Relaxed structures: Ni(111) on Hf-ended SrHfO3(010) (orthorhombic perovskite structure)

The metal film is strained to fit the substrate, and the learned potential PET-MAD placed it. DFT then relaxed the substrate's upper half and the film's two nearest planes, with the rest of the film rigid.

The substrate's slab alone (12 Hf, 36 O and 12 Sr atoms), relaxed in r2SCAN+rVV10:
60
Lattice="5.7537 5.781 0 -11.5074 5.781 0 0 0 25.5449" pbc="T T F"
O -0.382 3.041 5.5
O -8.248 5.931 5.5
O -2.494 5.931 5.5
O 3.26 5.931 5.5
O -6.136 8.822 5.5
O -0.382 8.822 5.5
Sr -2.777 2.668 5.642
Sr -5.853 5.559 5.641
Sr -0.099 5.559 5.641
Sr -8.531 8.449 5.642
Sr -2.777 8.449 5.642
Sr -5.853 11.34 5.641
O -4.088 4.096 7.228
O 1.665 4.096 7.228
O -10.296 6.987 7.228
O -4.542 6.987 7.228
O 1.212 6.987 7.228
O -4.088 9.878 7.228
Hf 0.007 2.865 7.483
Hf -8.637 5.756 7.483
Hf -2.884 5.756 7.483
Hf 2.87 5.756 7.483
Hf -5.747 8.646 7.483
Hf 0.007 8.646 7.483
O -1.626 1.633 7.822
O -7.004 4.524 7.822
O -1.251 4.524 7.822
O 4.503 4.524 7.822
O -7.38 7.414 7.822
O -1.626 7.414 7.822
O -5.369 2.862 9.562
O 0.385 2.862 9.562
O -9.018 5.752 9.561
O -3.264 5.752 9.561
O 2.49 5.752 9.561
O -5.369 8.643 9.562
Sr -0.06 0.103 9.686
Sr -2.82 2.993 9.685
Sr 2.934 2.993 9.685
Sr -5.814 5.883 9.686
Sr -0.06 5.884 9.686
Sr -2.82 8.774 9.685
O -1.487 1.512 11.303
O -7.15 4.402 11.305
O -1.396 4.402 11.305
O 4.358 4.402 11.305
O -7.241 7.293 11.303
O -1.487 7.293 11.303
Hf -5.697 2.924 11.493
Hf 0.057 2.924 11.493
Hf -8.694 5.814 11.493
Hf -2.94 5.814 11.493
Hf 2.814 5.814 11.493
Hf -5.697 8.705 11.493
O 1.364 1.398 11.79
O -4.249 4.29 11.788
O 1.505 4.29 11.788
O -4.39 7.179 11.79
O 1.364 7.179 11.79
O -4.249 10.071 11.789

The strained film alone (80 Ni atoms), relaxed in r2SCAN+rVV10:
80
Lattice="5.7537 5.781 0 -11.5074 5.781 0 0 0 25.5449" pbc="T T F"
Ni -0.35 1.8 13.904
Ni 1.951 2.378 13.904
Ni -4.378 2.956 13.904
Ni -2.076 3.534 13.904
Ni 0.225 4.112 13.904
Ni -6.104 4.69 13.904
Ni 2.526 4.69 13.904
Ni -3.803 5.268 13.904
Ni 4.828 5.268 13.904
Ni -10.132 5.847 13.904
Ni -1.501 5.846 13.904
Ni -7.83 6.425 13.904
Ni 0.8 6.425 13.904
Ni -5.529 7.003 13.904
Ni 3.102 7.003 13.904
Ni -3.227 7.581 13.904
Ni -0.926 8.159 13.904
Ni -7.255 8.737 13.904
Ni -4.953 9.315 13.904
Ni -2.652 9.893 13.904
Ni 0.055 0.472 15.913
Ni -1.671 2.207 15.913
Ni 0.63 2.785 15.913
Ni -5.699 3.363 15.913
Ni 2.932 3.363 15.913
Ni -3.397 3.941 15.913
Ni -1.096 4.519 15.913
Ni -7.425 5.097 15.913
Ni 1.206 5.097 15.913
Ni -5.123 5.675 15.913
Ni 3.507 5.675 15.913
Ni -2.822 6.253 15.913
Ni -9.151 6.832 15.913
Ni -0.52 6.832 15.913
Ni -6.849 7.41 15.913
Ni 1.781 7.41 15.913
Ni -4.548 7.988 15.913
Ni -2.247 8.566 15.913
Ni -6.274 9.722 15.913
Ni -3.973 10.3 15.913
Ni -1.267 0.882 17.934
Ni 1.034 1.46 17.934
Ni -2.993 2.616 17.934
Ni -0.692 3.195 17.934
Ni -7.021 3.773 17.934
Ni 1.61 3.773 17.934
Ni -4.72 4.351 17.934
Ni 3.911 4.351 17.934
Ni -2.418 4.929 17.934
Ni -8.747 5.507 17.934
Ni -0.116 5.507 17.934
Ni -6.446 6.085 17.934
Ni 2.185 6.085 17.934
Ni -4.144 6.663 17.934
Ni -1.843 7.241 17.934
Ni -8.172 7.819 17.934
Ni 0.459 7.819 17.934
Ni -5.87 8.398 17.934
Ni -3.569 8.976 17.934
Ni -5.295 10.71 17.934
Ni -0.308 1.846 19.935
Ni 1.993 2.424 19.935
Ni -4.336 3.002 19.935
Ni -2.034 3.58 19.935
Ni 0.267 4.158 19.935
Ni -6.062 4.736 19.935
Ni 2.569 4.736 19.935
Ni -3.761 5.314 19.935
Ni 4.87 5.314 19.935
Ni -10.09 5.893 19.935
Ni -1.459 5.893 19.935
Ni -7.788 6.471 19.935
Ni 0.842 6.471 19.935
Ni -5.487 7.049 19.935
Ni 3.144 7.049 19.935
Ni -3.185 7.627 19.935
Ni -0.884 8.205 19.935
Ni -7.213 8.783 19.935
Ni -4.911 9.361 19.935
Ni -2.61 9.939 19.935
